Relaxed structures: amorphous SiO2/HfO2 with an oxide layer of 50% Al and 50% Mo

Each slab has the added oxide between SiO2 below and HfO2 above. Learned potentials melted, quenched and relaxed it. DFT then relaxed only its middle, for up to 12 steps.

A slab (Al4Hf24Mo4O114Si24), relaxed in r2SCAN:
170
Lattice="10.5 0 0 0 10.5 0 0 0 30" pbc="T T F"
O 8.882 0.385 5.179
O 0.942 1.291 5.273
O 3.593 0.827 5.406
O 0.524 9.231 5.402
O 6.196 0.616 5.492
O 0.556 6.672 5.634
Si 10.387 0.167 5.759
O 2.601 3.229 5.915
Si 7.65 1.052 6.025
Si 2.325 1.642 6.015
O 7.774 2.646 5.972
O 9.667 4.363 6.13
O 2.803 8.039 6.138
O 5.389 7.23 6.321
Si 1.197 8.036 6.255
Si 4.857 0.524 6.39
O 7.023 5.058 6.395
O 4.294 5.002 6.726
Si 0.125 5.529 6.7
Si 8.195 3.984 6.751
Si 5.708 5.776 6.983
Si 4.173 8.086 6.999
Si 2.924 4.26 7.13
O 4.696 9.592 7.091
O 10.269 0.291 7.37
O 1.544 5.079 7.36
O 7.701 0.554 7.577
O 2.305 1.253 7.619
O 4.858 1.587 7.648
O 9.619 6.216 7.794
O 0.794 8.129 7.852
O 8.339 3.732 8.348
O 8.791 8.791 8.274
Si 8.999 10.402 8.28
Si 3.509 1.893 8.525
O 3.242 3.494 8.535
O 3.883 7.493 8.493
Si 9.894 7.629 8.53
O 5.988 5.991 8.571
Si 5.166 7.093 9.424
O 6.095 8.414 9.432
O 9.254 0.554 9.747
Si 8.601 3.999 9.919
O 3.588 1.318 10.027
O 10.209 3.977 10.139
O 9.928 7.324 10.122
O 6.843 0.168 10.452
O 8.076 5.449 10.505
O 7.926 2.705 10.669
Si 8.13 1.101 10.799
Si 6.586 9.116 10.786
O 2.052 3.147 11.01
O 4.864 6.663 10.965
Si 8.761 6.804 11.142
Si 2.921 1.856 11.396
Si 0.729 3.978 11.388
O 7.807 8.138 11.361
O 1.193 5.498 11.798
O 5.388 9.048 11.876
O 2.042 0.706 12.115
O 8.427 0.675 12.323
Si 4.882 7.563 12.342
O 4.072 2.328 12.471
O 9.385 6.373 12.587
O 0.033 3.331 12.687
Si 0.461 6.24 13.054
O 3.492 7.58 13.073
O 6.007 7.113 13.456
O 0.836 7.734 13.466
Si 1.691 0.672 13.715
O 5.632 3.942 13.931
O 0.118 0.411 13.955
Hf 8.776 10.352 14.019
Al 2.345 8.293 14.104
Mo 4.426 2.83 14.245
Al 0.751 3.436 14.247
O 2.076 2.202 14.268
O 0.93 5.253 14.371
O 2.509 9.986 14.422
O 6.744 9.431 14.716
Si 6.201 7.871 14.866
O 5.247 1.439 14.97
O 8.146 1.129 15.334
O 10.192 2.77 15.49
O 9.451 9.014 15.558
O 3.64 3.678 15.687
O 7.413 7.04 15.672
O 2.242 7.416 15.743
O 9.752 6.237 15.848
O 4.922 7.737 15.825
Hf 6.315 0.366 16.399
Mo 1.003 6.295 16.481
Mo 8.784 7.797 16.625
Mo 9.059 2.234 16.755
O 1.479 4.652 16.916
O 4.591 9.999 17.075
O 7.545 9.401 17.201
O 7.218 2.095 17.275
Hf 3.916 7.941 17.526
O 10.457 7.487 17.61
O 9.292 3.705 17.722
Hf 3.381 3.808 17.667
O 9.724 1.022 17.841
O 4.643 2.134 17.758
O 4.44 5.609 17.795
O 2.151 6.749 18.135
Al 3.591 0.568 18.165
O 2.286 1.897 18.178
O 2.624 9.465 18.329
O 8.141 7.425 18.36
O 7.087 4.207 18.766
O 5.608 7.821 18.755
Al 6.838 9.134 18.834
O 6.245 0.337 18.898
Hf 6.135 2.361 19.111
Hf 5.865 5.71 19.202
O 10.344 9.38 19.441
O 2.281 4.16 19.528
Hf 9.001 4.162 19.714
O 10.377 5.638 19.71
O 4.784 3.975 19.78
Hf 9.484 7.569 19.929
Hf 9.61 0.694 19.968
O 10.429 2.636 19.951
Hf 1.942 6.078 20.033
O 3.562 0.678 20.061
Hf 1.928 2.248 20.1
O 7.939 2.211 20.24
O 3.419 7.569 20.184
Hf 1.868 9.299 20.152
O 7.835 5.955 20.326
O 7.919 9.231 20.265
O 0.996 0.552 20.768
O 0.908 7.634 20.797
O 5.546 2.252 21.349
O 5.467 5.892 21.313
O 5.462 9.326 21.453
Hf 4.5 0.534 21.944
O 8.923 0.556 21.915
O 3.041 2.466 21.942
O 8.886 4.078 21.875
O 3.008 5.673 21.94
O 8.934 7.581 21.928
Hf 4.54 4.063 21.96
Hf 4.455 7.643 21.96
O 3.005 9.363 22.009
Hf 7.425 2.327 22.275
Hf 7.425 5.83 22.275
Hf 7.425 9.328 22.278
O 6.535 0.578 22.9
O 0.51 2.318 22.931
O 6.536 4.078 22.893
O 0.509 5.823 22.934
O 6.534 7.578 22.902
O 0.509 9.322 22.943
Hf 9.947 0.576 23.648
Hf 9.949 4.076 23.635
Hf 9.947 7.576 23.643
O 3.587 0.574 23.821
O 3.589 4.078 23.82
O 3.591 7.576 23.831
Hf 2.261 2.323 23.868
Hf 2.262 5.824 23.87
Hf 2.262 9.322 23.873
O 8.733 2.326 23.994
O 8.731 5.82 23.99
O 8.73 9.322 24.001
O 1.222 0.576 24.717
O 1.222 4.071 24.708
O 1.22 7.57 24.715

A slab (Al4Hf24Mo4O114Si24), relaxed in r2SCAN:
170
Lattice="10.5 0 0 0 10.5 0 0 0 30" pbc="T T F"
O 8.595 2.858 5.41
O 0.786 3.398 5.586
O 10.207 0.818 5.674
O 5.875 2.416 5.731
O 2.65 5.409 5.748
O 3.262 2.797 5.885
Si 10.053 2.413 6.012
O 3.583 8.041 5.958
O 1.741 9.798 5.95
O 4.184 0.282 6.17
Si 7.246 3.088 6.311
Si 2.167 3.931 6.289
Si 4.482 1.883 6.415
O 9.866 8.601 6.368
O 5.073 6.066 6.522
Si 3.209 9.513 6.546
Si 0.245 10.005 6.484
O 7.181 4.684 6.593
Si 3.532 6.531 6.562
O 7.477 7.368 6.56
Si 6.567 6.095 7.097
Si 8.673 8.107 7.392
O 10.048 2.59 7.622
O 7.49 2.323 7.72
O 2.063 4.099 7.924
O 4.572 2.184 8.004
O 2.935 6.519 8.083
O 3.147 9.309 8.148
O 0.291 10.341 8.074
O 8.343 9.506 8.187
Si 8.811 2.454 8.642
O 6.499 6.269 8.718
O 8.938 7.068 8.661
Si 2.335 5.307 8.994
Si 9.527 10.202 9.084
O 4.983 0.142 9.432
O 8.991 1.136 9.549
Si 4.988 1.757 9.501
O 8.584 3.684 9.645
Si 3.657 9.718 9.622
Si 7.71 6.794 9.701
O 3.576 4.722 9.883
O 6.307 2.502 10.096
O 1.185 5.625 10.104
O 2.303 10.383 10.3
O 10.125 9.474 10.373
O 7.492 8.116 10.603
O 3.932 2.078 10.685
O 1.657 7.975 10.744
O 4.19 8.577 10.662
O 7.901 5.666 10.841
Mo 7.18 3.943 10.958
Si 1.133 9.459 10.951
Si 1.53 6.545 11.441
Si 3.862 4.789 11.477
O 5.501 4.684 11.562
O 2.995 6.081 11.995
Si 7.451 8.271 12.227
Si 4.562 8.969 12.199
O 4.66 0.096 12.275
O 7.845 3.302 12.337
O 3.264 3.615 12.436
O 0.998 9.803 12.486
Mo 3.934 1.843 12.582
O 0.423 6.67 12.618
O 5.881 8.151 12.635
O 7.977 9.706 12.723
O 8.35 7.151 13.011
O 3.408 8.637 13.3
O 2.468 1.24 13.544
O 5.219 2.29 13.553
Si 1.205 0.234 13.757
Si 9.789 6.962 13.757
O 10.297 0.973 13.975
O 9.94 8.373 14.646
Hf 8.449 9.997 14.622
O 9.9 5.693 14.757
Si 3.22 9.002 14.871
O 1.706 9.716 14.995
O 7.965 1.348 15.111
Al 9.812 1.789 15.51
O 4.316 9.993 15.456
O 7.044 8.991 15.638
O 3.255 7.588 15.659
O 9.023 3.43 15.946
O 2.101 5.111 15.942
O 7.628 5.863 15.887
Si 9.069 5.093 16.041
O 1.048 2.116 16.051
O 9.792 0.032 16.243
Al 0.071 8.956 16.352
Al 5.664 9.745 16.495
Hf 7.16 2.349 16.714
O 5.979 3.841 16.883
Mo 2.595 6.374 16.912
Hf 7.301 7.356 17.107
O 1.141 7.734 17.074
O 9.129 8.021 17.169
O 6.139 0.696 17.334
O 9.653 5.477 17.502
Mo 1.686 1.619 17.642
O 5.518 8.408 17.654
O 4.071 5.841 17.76
O 1.727 10.348 17.805
O 3.272 2.269 17.982
O 8.217 2.009 18.35
O 1.619 5.876 18.563
O 6.82 5.958 18.576
Hf 10.333 7.02 18.632
O 0.494 2.322 18.715
Hf 5.37 4.472 18.662
O 10.39 9.117 18.955
O 5.71 2.464 19.138
O 7.247 9.601 19.145
Al 6.814 0.956 19.201
O 3.343 8.5 19.459
Hf 5.265 8.92 19.665
Hf 1.701 9.53 19.839
O 3.578 4.103 19.873
O 8.783 7.395 19.983
O 2.649 0.738 20.15
Hf 9.436 2.39 20.074
Hf 4.02 2.079 20.16
O 8.694 4.18 20.169
Hf 8.937 9.548 20.263
O 5.397 0.399 20.427
Hf 2.204 5.486 20.419
O 8.086 0.937 20.544
Hf 7.607 5.766 20.466
O 6.018 4.488 20.645
O 1.026 7.439 20.574
O 0.115 0.42 20.673
O 0.851 4.175 20.706
O 5.987 7.461 20.696
O 4.328 2.33 22.272
O 9.579 2.336 22.266
O 4.324 5.834 22.27
O 9.573 5.835 22.267
O 4.327 9.334 22.273
O 9.576 9.327 22.27
O 1.604 2.329 22.468
O 6.856 2.33 22.459
O 1.602 5.83 22.473
O 6.852 5.83 22.46
O 1.604 9.324 22.471
O 6.853 9.331 22.461
Hf 5.737 7.58 22.75
Hf 0.491 0.577 22.753
Hf 5.737 0.581 22.754
Hf 0.489 4.079 22.754
Hf 5.738 4.079 22.751
Hf 0.487 7.577 22.76
Hf 8.325 2.33 23.849
Hf 3.075 2.327 23.858
Hf 3.076 5.828 23.859
Hf 8.322 5.829 23.851
Hf 3.075 9.326 23.86
Hf 8.323 9.329 23.852
O 4.369 0.582 24.23
O 9.617 0.583 24.22
O 4.368 4.079 24.224
O 9.616 4.082 24.223
O 4.371 7.58 24.227
O 9.617 7.579 24.231
O 1.926 0.576 24.283
O 7.176 0.58 24.278
O 1.927 4.078 24.284
O 7.175 4.08 24.277
O 1.928 7.577 24.291
O 7.176 7.58 24.276

A slab (Al4Hf24Mo4O114Si24), relaxed in r2SCAN:
170
Lattice="10.5 0 0 0 10.5 0 0 0 30" pbc="T T F"
O 8.186 3.61 5.449
O 2.804 2.815 5.468
O 5.684 2.677 5.616
O 4.209 0.537 5.679
O 9.304 6.249 5.706
O 7.726 0.898 5.833
O 0.268 4.088 5.789
O 0.856 7.983 5.891
Si 4.201 2.12 6.041
Si 7.235 2.443 6.124
Si 9.264 4.665 6.123
O 8.827 8.846 6.132
O 6.186 9.282 6.112
O 3.549 8.567 6.199
Si 1.425 3.113 6.36
Si 9.853 7.605 6.442
Si 4.667 9.713 6.5
Si 7.643 9.903 6.525
O 0.707 1.694 6.754
Si 2.077 8.446 6.874
O 1.689 9.894 7.479
O 4.124 2.274 7.647
O 7.365 2.613 7.746
O 1.978 3.761 7.745
O 8.797 4.752 7.677
Si 0.971 0.713 8.037
O 2.145 7.383 8.107
O 10.065 7.369 8.069
O 4.688 10.034 8.088
O 7.71 10.076 8.136
Si 2.926 2.761 8.614
Si 7.881 3.848 8.664
O 10.11 0.345 8.799
O 6.426 4.535 8.884
O 1.993 1.491 9.044
Si 0.854 7.152 9.072
Si 8.678 10.361 9.377
O 3.741 3.693 9.683
Si 4.299 9.774 9.701
O 0.744 5.692 9.765
O 8.775 3.624 9.98
Si 5.306 4.198 10.013
O 4.751 8.308 10.199
O 2.72 9.87 10.18
O 0.908 8.085 10.345
O 8.05 0.99 10.353
O 8.885 9.081 10.354
O 4.947 0.503 10.555
O 5.903 2.932 10.811
O 5.362 5.543 10.836
Al 4.405 6.895 11.119
Si 1.318 5.336 11.238
Si 1.74 9.151 11.239
O 2.824 5.991 11.303
Si 9.414 3.755 11.451
O 0.565 3.872 11.453
Si 5.3 1.669 11.609
Si 9.446 9.192 11.885
O 0.441 9.875 11.907
Si 8.038 1.151 11.973
O 8.882 5.115 12.158
O 8.95 2.46 12.318
O 2.564 8.472 12.422
O 6.54 1.242 12.556
O 4.099 2.135 12.599
O 9.192 7.759 12.59
O 0.966 6.026 12.71
O 8.595 10.315 12.672
O 4.504 6.893 12.97
Al 2.633 6.89 13.1
Si 8.677 6.349 13.186
O 5.257 4.38 13.413
O 7.09 6.39 13.541
Si 4.054 3.313 13.727
O 2.607 4.027 13.706
Si 5.549 5.926 13.792
Hf 0.981 4.892 14.473
O 9.592 6.037 14.532
O 0.152 3.04 14.751
O 2.298 6.499 14.811
O 4.348 2.759 15.226
O 9.796 10.495 15.173
O 5.196 6.115 15.363
O 2.369 0.291 15.683
Mo 9.792 1.73 15.68
O 8.216 2.209 16.098
O 8.971 8.176 16.304
O 7.873 5.63 16.424
O 3.713 8.533 16.418
O 0.414 5.234 16.498
Mo 9.424 6.516 16.605
Al 6.199 6.012 16.728
O 0.876 7.811 16.701
O 2.87 4.689 16.805
Hf 2.588 6.766 16.832
Hf 0.056 9.628 16.921
Mo 3.307 10.174 16.96
O 0.196 1.302 17.141
Hf 4.208 3.237 17.095
O 4.665 0.976 17.274
O 6.208 7.591 17.558
O 5.57 4.732 17.762
O 1.963 9.918 18.155
O 2.62 2.656 18.279
Hf 1.249 4.202 18.286
O 9.367 6.415 18.409
O 9.474 9.669 18.492
O 1.684 6.158 18.622
O 4.035 6.91 18.63
O 10.035 3.315 18.657
O 4.397 9.59 18.872
O 5.069 2.734 19.111
Hf 5.717 0.762 19.151
Mo 5.596 7.935 19.213
Al 5.807 4.335 19.508
O 7.566 1.332 19.585
O 6.732 9.42 19.66
O 7.475 4.313 19.953
O 6.692 6.761 19.998
Hf 8.932 2.827 20.175
O 2.036 4.306 20.229
Hf 8.709 9.935 20.239
Hf 3.179 2.631 20.321
Hf 8.674 6.163 20.34
Hf 2.875 6.333 20.302
Hf 2.901 9.735 20.391
O 2.082 1.023 20.481
O 1.919 8.063 20.562
O 4.568 4.712 20.71
O 4.625 0.906 20.798
O 9.768 1.039 20.843
O 4.499 7.964 20.824
O 9.357 8.034 20.788
O 9.818 4.636 20.885
O 3.311 2.783 22.457
O 8.562 2.791 22.461
O 3.317 6.289 22.456
O 8.565 6.287 22.462
O 3.315 9.794 22.461
O 8.566 9.788 22.461
O 0.59 2.789 22.657
O 5.84 2.786 22.654
O 0.592 6.287 22.651
O 5.842 6.289 22.658
O 0.592 9.788 22.659
O 5.844 9.789 22.652
Hf 4.725 1.037 22.945
Hf 9.978 1.037 22.945
Hf 4.729 4.537 22.941
Hf 9.976 4.538 22.945
Hf 4.73 8.039 22.942
Hf 9.978 8.037 22.945
Hf 2.063 2.786 24.044
Hf 7.311 2.787 24.045
Hf 2.064 6.286 24.04
Hf 7.315 6.287 24.048
Hf 2.064 9.787 24.046
Hf 7.313 9.787 24.045
O 3.357 1.039 24.42
O 8.605 1.04 24.416
O 3.358 4.537 24.411
O 8.607 4.539 24.42
O 3.358 8.039 24.412
O 8.608 8.037 24.418
O 0.915 1.038 24.472
O 6.164 1.037 24.471
O 0.917 4.54 24.47
O 6.166 4.537 24.469
O 0.917 8.035 24.471
O 6.167 8.041 24.473

A slab (Al4Hf24Mo4O114Si24), relaxed in r2SCAN:
170
Lattice="10.5 0 0 0 10.5 0 0 0 29" pbc="T T F"
O 7.322 1.73 5.043
O 6.641 9.567 5.123
O 9.236 10.458 5.152
O 7.495 7.1 5.309
O 0.609 8.67 5.268
O 7.77 4.581 5.361
O 1.306 0.767 5.512
Si 7.697 0.242 5.596
O 10.034 6.24 5.574
O 4.83 7.526 5.711
O 2.22 6.694 5.769
Si 0.179 10.134 5.806
Si 7.357 3.101 5.95
Si 6.352 8.117 5.855
O 3.028 2.708 5.982
Si 8.454 5.959 5.951
O 4.219 4.967 6.071
Si 0.727 7.261 6.069
Si 3.73 6.478 6.335
O 5.844 3.1 6.567
Si 1.938 1.7 6.684
Si 4.263 3.494 6.738
O 8.655 2.882 6.878
O 7.672 0.173 7.23
O 6.643 8.289 7.438
O 0.143 10.117 7.437
O 0.671 2.4 7.485
O 8.443 6.073 7.584
O 0.541 7.594 7.669
O 2.887 0.908 7.77
O 3.634 6.554 7.933
Si 9.725 2.888 8.066
Si 7.491 9.409 8.239
O 3.903 3.24 8.33
Si 0.024 8.908 8.517
O 10.012 4.357 8.7
O 8.915 8.807 8.75
Si 3.537 1.772 8.947
Si 8.662 5.24 8.932
O 7.49 4.092 9.217
O 4.954 1.119 9.266
O 9.118 2.072 9.366
Si 4.033 6.978 9.429
O 6.797 9.868 9.637
O 4.194 8.593 9.729
O 0.903 9.11 9.834
O 5.421 6.314 10.007
O 2.493 1.624 10.157
Si 6.015 0.593 10.31
Si 8.016 2.909 10.252
O 8.818 6.11 10.275
O 2.859 6.479 10.446
O 6.928 1.826 10.774
O 2.612 3.95 11.02
Si 4.275 9.012 11.311
Si 1.184 9.121 11.434
Si 2.223 2.46 11.523
O 8.531 3.786 11.517
O 5.09 10.481 11.594
Si 2.92 5.381 11.655
Si 8.529 5.413 11.74
Si 5.587 6.363 11.651
O 2.77 9.276 11.797
O 0.687 2.369 12.06
O 0.583 7.807 12.086
O 5.161 7.898 12.078
O 0.418 10.385 12.069
O 7.046 5.947 12.16
O 4.436 5.394 12.265
O 3.201 1.916 12.667
O 1.84 5.652 12.799
O 9.659 5.823 12.782
Si 0.556 6.588 13.146
Al 4.54 0.865 13.213
Mo 10.477 1.152 13.392
O 8.739 1.29 13.367
O 6.151 1.576 13.483
O 8.564 4.056 14.36
O 4.259 10.138 14.38
O 0.425 2.54 14.616
O 0.253 10.421 14.649
O 5.915 4.233 14.674
O 0.683 7.009 14.657
Mo 7.236 1.178 14.894
O 7.31 10.026 15.09
O 3.794 2.129 15.238
Mo 4.906 3.536 15.824
Mo 9.438 3.737 15.758
O 3.392 4.575 15.917
O 0.481 4.754 15.892
O 8.705 1.887 15.972
O 6.019 1.725 16.139
Hf 1.848 2.92 16.115
Hf 3.803 0.147 16.206
O 1.877 0.952 16.245
O 2.539 9.016 16.287
Al 0.891 9.837 16.301
Al 0.61 6.75 16.385
O 10.324 8.404 16.595
O 8.439 4.471 17.004
O 5.127 9.617 17.413
O 0.127 2.781 17.492
O 2.087 6.633 17.548
O 5.317 3.893 17.584
O 10.098 6.346 17.865
O 4.721 6.739 17.942
O 0.14 10.399 17.912
O 2.586 3.267 17.951
O 7.707 6.871 17.974
Hf 9.129 1.405 18.095
Hf 3.41 8.367 18.09
O 7.852 10.322 18.08
Hf 3.477 5.109 18.178
Hf 8.861 8.514 18.175
O 3.019 10.377 18.377
Al 8.683 5.392 18.55
O 7.723 2.529 18.771
Hf 5.978 10.11 19.224
Hf 0.845 6.675 19.448
Hf 6.18 6.827 19.395
Hf 1.063 3.187 19.461
Hf 6.106 3.319 19.464
Hf 1.402 10.433 19.543
O 7.257 5.061 19.584
O 2.002 8.359 19.554
O 5.251 1.472 19.742
O 2.055 5.048 19.651
O 7.219 8.554 19.667
O 4.696 4.946 19.848
O 9.943 4.927 19.838
O 9.927 8.302 19.815
O 4.713 8.531 19.829
O 10.083 1.536 19.867
O 2.137 1.681 20.01
O 0.655 3.235 21.529
O 5.903 3.24 21.523
O 0.656 6.741 21.528
O 5.904 6.737 21.521
O 0.656 10.237 21.533
O 5.905 10.238 21.522
O 3.374 3.238 21.714
O 8.629 3.24 21.722
O 3.378 6.739 21.722
O 8.627 6.742 21.717
O 3.377 10.241 21.715
O 8.63 10.238 21.723
Hf 4.494 1.49 22.002
Hf 9.745 1.489 22.014
Hf 4.491 4.988 22.004
Hf 9.742 4.992 22.008
Hf 4.494 8.49 22.002
Hf 9.746 8.489 22.013
Hf 1.907 3.237 23.112
Hf 7.155 3.238 23.109
Hf 1.907 6.738 23.113
Hf 7.155 6.738 23.107
Hf 1.912 10.238 23.114
Hf 7.158 10.237 23.108
O 0.613 1.49 23.49
O 3.057 1.489 23.531
O 5.861 1.491 23.476
O 8.302 1.488 23.535
O 0.61 4.993 23.48
O 3.052 4.985 23.533
O 5.857 4.989 23.479
O 8.3 4.991 23.532
O 0.616 8.488 23.488
O 3.058 8.492 23.532
O 5.862 8.49 23.477
O 8.304 8.486 23.535

A slab (Al4Hf24Mo4O114Si24), relaxed in r2SCAN:
170
Lattice="10.5 0 0 0 10.5 0 0 0 30" pbc="T T F"
O 2.17 0.05 5.415
O 4.675 0.869 5.44
O 9.89 1.242 5.374
O 7.197 1.579 5.617
O 4.207 8.718 5.776
O 5.341 3.475 5.895
Si 3.661 10.243 6.045
Si 0.76 0.581 6.067
Si 5.706 1.906 6.16
O 4.379 6.017 6.154
O 2.787 3.875 6.256
Si 8.631 1.666 6.367
Si 4.265 4.461 6.609
Si 4.683 7.5 6.767
O 0.191 9.733 6.774
O 0.354 4.46 6.925
O 1.183 1.843 6.993
O 8.65 3.185 6.956
O 6.298 7.531 7.028
Si 1.56 3.396 7.204
O 8.454 5.859 7.331
O 8.646 0.603 7.61
Si 9.352 4.511 7.56
O 3.704 10.429 7.67
O 5.608 1.663 7.777
Si 7.62 7.162 7.915
O 8.622 8.437 7.912
Si 9.533 9.768 7.917
O 3.813 7.754 8.123
O 4.452 4.374 8.233
Si 4.726 0.668 8.7
O 2.054 3.38 8.749
O 9.582 4.357 9.156
O 2.456 5.867 9.19
Si 3.182 4.411 9.28
O 7.211 6.816 9.441
O 10.072 9.923 9.414
Si 3.412 7.116 9.538
O 5.671 10.058 9.487
O 4.007 1.512 9.867
O 10.329 1.968 9.973
O 4.718 6.478 10.247
Si 10.015 3.495 10.429
Si 0.051 0.471 10.535
O 2.672 8.101 10.565
Si 6.226 6.77 10.723
O 3.411 4.157 10.861
O 1.491 10.351 10.968
Si 5.854 9.807 11.103
O 0.835 3.932 11.251
O 8.786 3.807 11.434
O 6.153 8.237 11.416
Si 4.204 1.51 11.533
Si 1.645 8.848 11.539
O 0.183 8.107 11.626
O 7.149 0.098 11.675
O 6.724 5.588 11.728
Si 2.281 3.512 11.818
O 4.51 10.383 11.818
O 9.739 0.477 11.914
O 2.667 1.976 12.055
O 5.305 2.413 12.16
Si 8.084 4.943 12.349
O 8.981 6.302 12.595
Si 8.394 0.085 12.675
Si 9.635 7.759 12.831
O 2.151 8.805 13.117
O 8.616 9.008 13.13
O 2.17 4.246 13.317
O 7.954 4.073 13.734
O 8.278 1.272 13.818
O 0.06 7.608 14.168
Si 8.622 2.753 14.42
Mo 1.397 8.773 14.837
O 10.169 3.008 14.936
O 0.601 10.226 15.011
Mo 2.229 3.952 15.105
O 3.745 4.79 15.467
O 5.818 9.823 15.459
O 2.403 2.352 15.559
O 3.088 9.45 15.633
O 8.043 2.758 15.976
O 5.144 2.277 16.212
O 8.954 9.47 16.218
O 1.107 4.765 16.354
O 1.171 7.658 16.377
Al 7.316 9.732 16.488
Mo 4.575 9.21 16.612
O 4.197 7.441 16.778
O 6.375 4.617 16.872
Al 0.258 6.276 16.948
Hf 9.94 3.193 17.013
O 9.284 5.299 16.958
Mo 6.506 2.447 17.174
Hf 4.644 5.538 17.167
O 7.094 0.78 17.361
O 6.427 8.576 17.47
Al 9.921 10.122 17.476
O 10.292 1.337 17.58
O 1.089 9.854 18.147
O 4.334 10.119 18.127
Hf 7.723 5.28 18.238
O 3.415 4.704 18.306
O 8.297 3.295 18.424
O 0.915 3.237 18.687
O 0.511 6.468 18.72
O 8.435 7.04 18.797
O 5.864 2.843 18.858
O 5.794 6.279 18.907
O 9.046 9.661 18.924
Hf 1.333 1.196 19.221
Hf 6.824 8.197 19.438
Hf 1.538 8.368 19.442
Hf 1.704 4.887 19.517
O 2.847 6.876 19.7
O 6.509 10.096 19.93
O 3.2 1.771 19.979
O 2.685 9.722 20.211
O 8.107 4.977 20.308
Hf 4.543 10.484 20.301
Hf 7.219 3.095 20.433
Hf 4.463 6.182 20.552
Hf 9.442 6.576 20.57
O 0.241 0.861 20.744
Hf 8.755 10.216 20.747
O 8.138 1.533 20.925
Al 4.15 3.043 20.878
O 3.102 4.517 20.886
O 5.248 8.075 20.854
O 5.566 4.42 21.023
O 0.354 5.095 21.002
O 0.304 8.182 20.953
O 8.116 8.19 21.038
O 5.447 1.675 21.073
O 4.316 3.021 22.675
O 9.567 3.014 22.671
O 4.309 6.53 22.679
O 9.561 6.524 22.672
O 4.307 10.027 22.676
O 9.557 10.025 22.67
O 1.595 3.022 22.864
O 6.844 3.022 22.863
O 1.587 6.524 22.871
O 6.836 6.525 22.873
O 1.585 10.025 22.87
O 6.835 10.023 22.872
Hf 0.473 1.274 23.156
Hf 5.723 1.274 23.159
Hf 0.478 4.77 23.155
Hf 5.727 4.771 23.16
Hf 0.472 8.275 23.157
Hf 5.72 8.276 23.165
Hf 3.06 3.022 24.258
Hf 8.312 3.019 24.255
Hf 3.058 6.524 24.261
Hf 8.311 6.522 24.257
Hf 3.056 10.025 24.261
Hf 8.308 10.023 24.257
O 4.351 1.275 24.633
O 9.601 1.269 24.63
O 4.355 4.773 24.629
O 9.606 4.769 24.623
O 4.35 8.28 24.637
O 9.602 8.274 24.627
O 1.909 1.278 24.685
O 7.161 1.276 24.685
O 1.914 4.771 24.684
O 7.167 4.77 24.684
O 1.909 8.275 24.684
O 7.162 8.273 24.687
